Relaxed surfaces of AgAuSe (C2/m)

Miller indices refer to the conventional cell with roughly a = 14.7 Å, b = 13.8 Å, c = 10.5 Å, beta = 94.9°. A slab's termination, or an adsorbate's site, needn't be the most stable one. Unless it was free, the lattice is the bulk crystal's, which may come from another functional.

A (100) slab (32 Ag, 32 Au and 32 Se atoms), relaxed in r2SCAN with the first 36 atoms held:
96
Lattice="10.4687 0 0 0 13.8333 0 0 0 28.919" pbc="T T F"
Se 0.756 0 12.425
Se 6.007 6.917 12.472
Au 9.879 2.051 12.565
Au 9.879 11.783 12.565
Au 4.613 4.91 12.693
Au 4.613 8.923 12.693
Se 8.487 4.049 12.772
Se 8.487 9.784 12.772
Se 5.351 0 12.952
Se 3.225 2.926 12.952
Se 3.225 10.908 12.952
Se 0.338 6.917 13.109
Ag 6.399 2.424 13.322
Ag 6.399 11.409 13.322
Ag 1.011 4.378 13.612
Ag 1.011 9.455 13.612
Ag 2.793 6.917 13.994
Ag 2.334 0 14.405
Ag 7.509 6.917 14.514
Ag 7.05 0 14.925
Ag 8.832 2.538 15.307
Ag 8.832 11.295 15.307
Ag 3.444 4.492 15.597
Ag 3.444 9.341 15.597
Se 9.506 0 15.81
Se 6.618 3.991 15.967
Se 4.492 6.917 15.967
Se 6.618 9.842 15.967
Se 1.356 2.868 16.147
Se 1.356 10.966 16.147
Au 5.23 2.007 16.226
Au 5.23 11.827 16.226
Se 3.836 0 16.447
Au 10.433 4.866 16.354
Au 10.433 8.967 16.354
Se 9.087 6.917 16.494
Se 3.357 0 8.133
Ag 6.023 6.917 8.069
Se 8.629 6.917 8.275
Ag 8.233 4.326 8.5
Ag 8.233 9.507 8.5
Ag 2.694 2.416 8.648
Ag 2.694 11.417 8.648
Ag 5.835 0 8.744
Se 5.842 3.065 8.688
Se 5.842 10.769 8.688
Se 0.665 4.03 8.798
Se 0.665 9.803 8.798
Au 4.293 4.945 8.912
Se 2.859 6.917 8.886
Au 4.293 8.888 8.912
Au 9.8 2.023 9.115
Au 9.8 11.81 9.115
Se 8.446 0 9.182
Au 2.147 0 10.325
Au 7.433 6.917 10.456
Ag 4.557 1.773 10.814
Au 7.019 3.466 10.836
Ag 9.862 5.395 10.806
Ag 9.862 8.438 10.806
Au 7.019 10.367 10.836
Ag 4.557 12.06 10.814
Au 1.823 3.643 11.005
Au 1.823 10.191 11.005
Au 1.845 6.917 11.126
Au 7.143 0 11.274
Au 2.7 6.917 17.645
Au 7.998 0 17.793
Au 8.02 3.274 17.914
Au 8.02 10.559 17.914
Ag 10.45 1.522 18.113
Au 2.824 3.45 18.083
Ag 5.286 5.144 18.105
Ag 5.286 8.69 18.105
Au 2.824 10.383 18.083
Ag 10.45 12.312 18.113
Au 2.41 0 18.463
Au 7.696 6.917 18.594
Se 1.397 6.917 19.737
Au 0.043 4.893 19.804
Au 0.043 8.94 19.804
Se 6.984 0 20.033
Au 5.55 1.972 20.007
Au 5.55 11.862 20.007
Se 9.178 2.886 20.121
Se 9.178 10.947 20.121
Se 4.001 3.852 20.231
Ag 4.008 6.917 20.176
Se 4.001 9.981 20.231
Ag 7.149 4.501 20.271
Ag 7.149 9.333 20.271
Ag 1.61 2.59 20.419
Ag 1.61 11.243 20.419
Se 1.214 0 20.644
Se 6.486 6.917 20.786
Ag 3.82 0 20.85

A (11-1) slab (32 Ag, 32 Au and 32 Se atoms), relaxed in r2SCAN with the first 36 atoms held:
96
Lattice="10.0859 0 0 -0.0499 14.079 0 0 0 29.3115" pbc="T T F"
Se 3.431 10.816 12.639
Se 8.464 3.764 12.672
Au 9.865 5.778 12.716
Au 4.82 8.801 12.849
Au 4.749 12.879 12.833
Au 9.766 1.693 12.86
Se 1.083 7.848 12.934
Se 6.126 6.742 13.028
Se 3.885 3.797 13.099
Se 0.89 13.697 13.057
Se 6.023 0.88 13.162
Se 8.814 10.695 13.191
Ag 3.044 1.257 13.575
Ag 3.23 6.398 13.597
Ag 7.969 13.235 13.556
Ag 8.378 8.071 13.823
Au 1.96 3.908 14.647
Ag 6.89 3.748 14.659
Au 6.827 10.725 14.665
Ag 1.897 10.886 14.652
Ag 0.409 6.562 15.488
Ag 5.557 8.235 15.715
Ag 5.743 13.376 15.736
Ag 0.818 1.398 15.756
Se 10.059 3.939 16.12
Se 2.764 13.753 16.15
Se 4.902 10.837 16.212
Se 7.898 0.936 16.254
Se 2.662 7.891 16.284
Se 7.704 6.786 16.378
Au 4.038 1.754 16.479
Au 3.968 5.833 16.463
Au 9.107 12.94 16.451
Au 9.008 8.855 16.595
Se 0.323 10.87 16.64
Se 5.357 3.817 16.672
Se 1.119 10.663 8.204
Au 8.147 3.384 8.325
Ag 6.449 0.965 8.574
Se 5.651 3.492 8.599
Ag 6.622 5.943 8.698
Se 3.619 6.413 8.684
Ag 8.738 10.585 8.685
Ag 1.276 13.196 8.662
Se 1.45 3.512 8.837
Se 8.72 7.477 8.849
Ag 2.128 8.445 8.826
Se 3.55 0.478 8.877
Au 10.076 1.583 8.941
Se 8.578 13.672 8.85
Au 10.014 5.403 8.964
Au 4.992 8.397 9.033
Se 6.184 10.524 9.078
Au 4.852 12.564 9.106
Au 2.16 10.847 10.478
Au 6.867 3.664 10.798
Ag 1.897 6.415 10.812
Ag 10.009 8.971 10.788
Ag 4.783 1.712 10.951
Ag 4.73 5.803 10.982
Au 7.529 7.335 11.05
Ag 9.678 12.407 11.002
Au 2.355 0.121 11.068
Ag 7.663 0.559 11.111
Au 2.516 3.597 11.053
Au 7.376 10.531 11.227
Au 1.411 4.102 18.084
Au 6.482 0.433 18.243
Ag 1.124 14.074 18.2
Ag 9.196 2.226 18.31
Au 1.258 7.299 18.262
Ag 4.057 8.831 18.329
Au 6.271 11.036 18.259
Ag 4.004 12.921 18.361
Ag 8.864 5.662 18.523
Ag 6.89 8.219 18.499
Au 1.921 10.97 18.514
Au 6.627 3.786 18.834
Au 3.936 2.069 20.206
Se 2.603 4.109 20.233
Au 3.796 6.236 20.279
Au 8.859 9.23 20.348
Se 5.287 0.076 20.435
Au 8.797 13.051 20.371
Se 0.209 0.961 20.461
Ag 6.66 6.188 20.486
Se 0.067 7.156 20.462
Se 7.337 11.121 20.475
Ag 7.511 1.437 20.649
Ag 0.05 4.048 20.626
Se 5.168 8.221 20.627
Ag 2.165 8.691 20.614
Se 3.136 11.141 20.713
Ag 2.338 13.668 20.738
Au 0.64 11.249 20.987
Se 7.668 3.971 21.107

A (10-1) slab (48 Ag, 48 Au and 48 Se atoms), relaxed in r2SCAN with the first 68 atoms held:
144
Lattice="13.8333 0 0 0 17.2899 0 0 0 28.5656" pbc="T T F"
Ag 2.424 15.403 11.425
Ag 11.409 15.403 11.425
Se 6.917 1.368 11.628
Se 0 2.123 11.927
Se 6.917 9.998 11.899
Se 0 10.799 11.889
Au 6.917 3.772 12.019
Au 0 4.577 11.98
Au 3.451 4.32 12.063
Au 10.383 4.32 12.063
Au 3.466 12.696 12.075
Au 10.367 12.696 12.075
Au 0 13.244 12.118
Se 6.917 6.217 12.249
Se 0 7.019 12.238
Au 6.917 12.44 12.157
Se 6.917 14.893 12.21
Se 0 15.649 12.509
Ag 4.492 1.613 12.712
Ag 9.341 1.613 12.712
Ag 4.378 9.932 12.737
Ag 9.455 9.932 12.737
Au 4.866 7.053 13.313
Au 8.967 7.053 13.313
Au 4.91 15.823 13.271
Au 8.923 15.823 13.271
Ag 6.917 0.604 14.118
Se 2.868 3.192 14.186
Se 10.966 3.192 14.186
Ag 0 1.197 14.287
Ag 1.544 5.581 14.283
Ag 12.289 5.581 14.283
Ag 0 9.965 14.279
Se 2.926 11.67 14.258
Se 10.908 11.67 14.258
Ag 2.004 14.226 14.283
Ag 11.829 14.226 14.283
Se 2.926 16.782 14.308
Se 10.908 16.782 14.308
Se 2.868 7.97 14.38
Se 10.966 7.97 14.38
Ag 6.917 10.558 14.448
Au 4.866 4.109 15.252
Au 8.967 4.109 15.252
Au 4.91 12.629 15.294
Au 8.923 12.629 15.294
Ag 4.378 1.231 15.829
Ag 9.455 1.231 15.829
Ag 4.492 9.549 15.853
Ag 9.341 9.549 15.853
Se 0 12.803 16.057
Se 0 4.143 16.327
Se 6.917 4.945 16.317
Se 6.917 13.559 16.356
Au 0 15.208 16.448
Au 6.917 16.012 16.408
Au 3.451 6.842 16.503
Au 10.383 6.842 16.503
Au 6.917 7.39 16.546
Au 3.466 15.756 16.491
Au 10.367 15.756 16.491
Au 0 6.586 16.586
Se 0 9.039 16.638
Se 0 0.363 16.677
Se 6.917 1.165 16.667
Se 6.917 9.794 16.937
Ag 2.424 13.049 17.141
Ag 11.409 13.049 17.141
Se 13.722 7.552 7.097
Se 13.64 12.424 7.132
Se 13.704 16.065 7.241
Se 13.737 3.661 7.333
Au 13.433 9.988 7.261
Au 13.693 1.245 7.516
Au 2.097 10.16 8.037
Ag 2.069 7.424 8.541
Ag 11.629 7.82 8.473
Au 10.928 10.647 8.463
Au 1.696 12.895 8.624
Au 11.826 13.147 8.6
Ag 11.715 16.668 8.626
Ag 1.87 16.777 8.569
Au 1.775 4.442 8.686
Au 11.821 4.384 8.654
Se 3.966 0.589 9.364
Se 4.03 9.323 9.374
Ag 13.633 6.257 9.657
Ag 9.72 2.63 9.788
Se 9.805 5.192 9.793
Se 3.834 5.262 9.759
Se 9.714 8.883 9.806
Se 3.746 13.664 9.782
Ag 13.807 14.983 9.756
Se 9.83 13.762 9.879
Se 9.771 0.103 10.026
Ag 4.936 2.871 10.145
Ag 8.702 11.408 10.12
Ag 5.248 11.512 10.171
Ag 5.451 7.473 10.52
Ag 5.297 16.047 10.484
Au 2.083 1.311 10.814
Au 2.105 9.933 10.88
Au 11.818 1.099 10.982
Au 11.776 9.755 11.005
Ag 11.266 6.935 11.386
Ag 2.556 7.069 11.454
Ag 11.267 4.095 17.097
Ag 2.568 4.191 17.153
Au 2.062 1.381 17.575
Au 11.82 10.077 17.563
Au 11.723 1.229 17.682
Au 2.063 9.864 17.8
Ag 8.325 3.643 18.036
Ag 5.404 12.27 18.063
Ag 4.91 8.318 18.436
Ag 8.581 16.931 18.404
Ag 5.14 17.026 18.439
Se 9.765 11.038 18.541
Se 3.952 14.664 18.704
Se 4.112 2.234 18.805
Se 3.908 5.932 18.783
Se 9.939 5.907 18.804
Ag 9.834 8.503 18.827
Ag 13.757 13.552 18.804
Se 10.121 14.843 18.797
Ag 0.193 4.944 18.912
Se 9.79 1.855 19.171
Se 3.941 10.592 19.253
Au 1.934 6.919 19.829
Au 12 6.78 19.875
Ag 11.715 11.786 19.92
Au 12.127 15.717 19.928
Ag 11.7 3.897 20.02
Ag 1.901 11.864 19.975
Au 1.955 15.277 20.008
Au 2.901 0.472 20.123
Ag 2.178 3.331 20.075
Au 11.751 1.18 20.539
Au 13.744 10.032 21.014
Se 0.037 7.623 21.185
Au 0.412 1.262 21.313
Se 13.686 12.492 21.3
Se 0.087 3.699 21.444
Se 0.182 16.12 21.456

A (310) slab (48 Ag, 48 Au and 48 Se atoms), relaxed in r2SCAN with the first 52 atoms held:
144
Lattice="10.4687 0 0 0.6256 22.0013 0 0 0 28.1076" pbc="T T F"
Se 5.351 11.33 11.482
Au 10.433 20.918 11.71
Au 9.879 9.267 11.799
Se 4.492 18.855 12.027
Au 1.858 4.218 12.111
Ag 9.843 2.636 12.268
Se 3.225 8.57 12.455
Ag 3.444 16.446 12.483
Se 9.087 19.03 12.523
Ag 6.399 9.166 12.637
Se 8.487 7.451 12.659
Au 7.293 0.799 12.791
Au 4.613 6.613 12.871
Ag 2.334 11.813 12.853
Ag 8.832 14.507 12.86
Au 1.925 0.876 13.012
Se 6.618 16.096 12.999
Au 10.433 17.05 13.074
Se 6.007 4.647 13.329
Ag 7.05 11.986 13.343
Ag 5.234 21.46 13.388
Se 1.356 15.096 13.542
Ag 1.011 7.42 13.56
Au 2.88 19.462 13.749
Se 0.338 4.859 13.93
Au 5.23 14.311 13.903
Au 4.613 2.828 14.205
Se 9.506 12.28 14.178
Au 7.589 19.677 14.359
Ag 8.832 9.719 14.548
Se 8.487 2.042 14.565
Ag 5.234 17.68 14.72
Ag 2.793 5.153 14.764
Se 3.836 12.492 14.779
Au 9.879 0.088 15.034
Se 3.225 1.042 15.108
Au 7.918 16.262 15.096
Ag 1.011 2.632 15.248
Au 5.23 10.526 15.237
Ag 7.509 5.326 15.255
Au 2.551 16.34 15.316
Se 1.356 9.687 15.449
Ag 3.444 7.972 15.47
Ag 6.399 0.693 15.624
Se 1.382 20.109 15.584
Se 6.618 8.568 15.653
Ag 10.469 14.503 15.84
Au 7.985 12.921 15.997
Se 5.977 20.284 16.081
Au 10.433 7.872 16.309
Au 10.505 18.222 16.397
Se 4.492 5.809 16.625
Se 2.819 11.256 6.888
Se 2.771 21.746 7.012
Se 7.819 0.842 7.297
Au 10.188 0.254 7.512
Se 8.118 10.13 7.552
Au 8.694 12.433 8.03
Au 4.465 20.172 8.033
Ag 2.363 8.771 8.084
Se 6.325 18.532 8.093
Se 6.038 7.138 8.268
Au 9.8 8.548 8.306
Au 3.444 13.211 8.336
Ag 7.488 20.782 8.362
Se 0.898 6.691 8.585
Ag 0.756 14.049 8.604
Ag 1.69 20.013 8.627
Ag 2.5 1.593 8.655
Ag 7.732 5.328 8.802
Ag 4.357 10.608 8.91
Au 1.337 11.23 8.858
Ag 6.642 2.649 8.962
Se 10.916 17.846 8.99
Se 8.286 14.686 9.059
Au 4.805 5.236 9.247
Au 5.282 16.697 9.285
Au 2.25 16.273 9.513
Se 9.234 3.555 9.743
Au 6.94 10.574 9.693
Ag 8.465 0.665 9.952
Se 3.163 3.636 10.085
Se 4.089 14.74 10.134
Ag 4.571 8.022 10.227
Au 7.442 7.651 10.368
Ag 7.612 18.595 10.378
Au 9.503 13.106 10.606
Ag 9.961 15.997 10.603
Au 4.593 1.737 10.673
Au 1.827 7.503 10.703
Ag 3.606 21.073 10.704
Se 0.784 0.674 10.861
Ag 6.657 13.588 10.911
Ag 9.987 5.841 10.967
Se 6.573 21.746 11.047
Se 0.581 11.289 11.171
Ag 1.833 18.66 11.172
Au 7.448 3.981 11.431
Au 2.395 13.157 16.677
Se 9.262 5.849 16.937
Ag 8.636 20.48 16.935
Ag 10.325 11.297 17.141
Se 3.895 17.394 17.06
Ag 3.186 3.55 17.197
Se 9.059 16.465 17.247
Au 8.016 9.635 17.405
Au 5.25 15.402 17.434
Ag 6.863 18.066 17.403
Ag 10.351 1.142 17.504
Au 0.341 4.033 17.501
Au 2.401 9.487 17.74
Ag 2.857 20.545 17.73
Ag 5.272 9.117 17.881
Se 5.754 2.398 17.973
Se 6.681 13.503 18.022
Ag 1.378 16.474 18.155
Au 2.903 6.565 18.415
Se 0.609 13.584 18.365
Au 7.593 0.865 18.594
Au 4.561 0.441 18.823
Au 5.038 11.903 18.861
Se 1.557 2.453 19.049
Ag 3.201 14.489 19.146
Se 10.021 21.293 19.118
Ag 5.486 6.53 19.197
Au 8.506 5.909 19.25
Ag 2.111 11.811 19.305
Ag 9.087 3.09 19.503
Se 8.945 10.448 19.523
Ag 7.343 15.545 19.453
Ag 8.778 19.126 19.48
Ag 2.98 18.357 19.746
Au 6.399 3.927 19.771
Au 10.512 8.591 19.801
Se 3.805 10.001 19.839
Ag 7.48 8.367 20.024
Se 4.143 20.607 20.014
Au 1.15 4.706 20.078
Au 6.003 18.968 20.075
Se 1.725 7.009 20.556
Au 10.123 16.885 20.596
Se 2.024 16.296 20.811
Se 7.697 17.394 21.095
Se 7.024 5.882 21.22
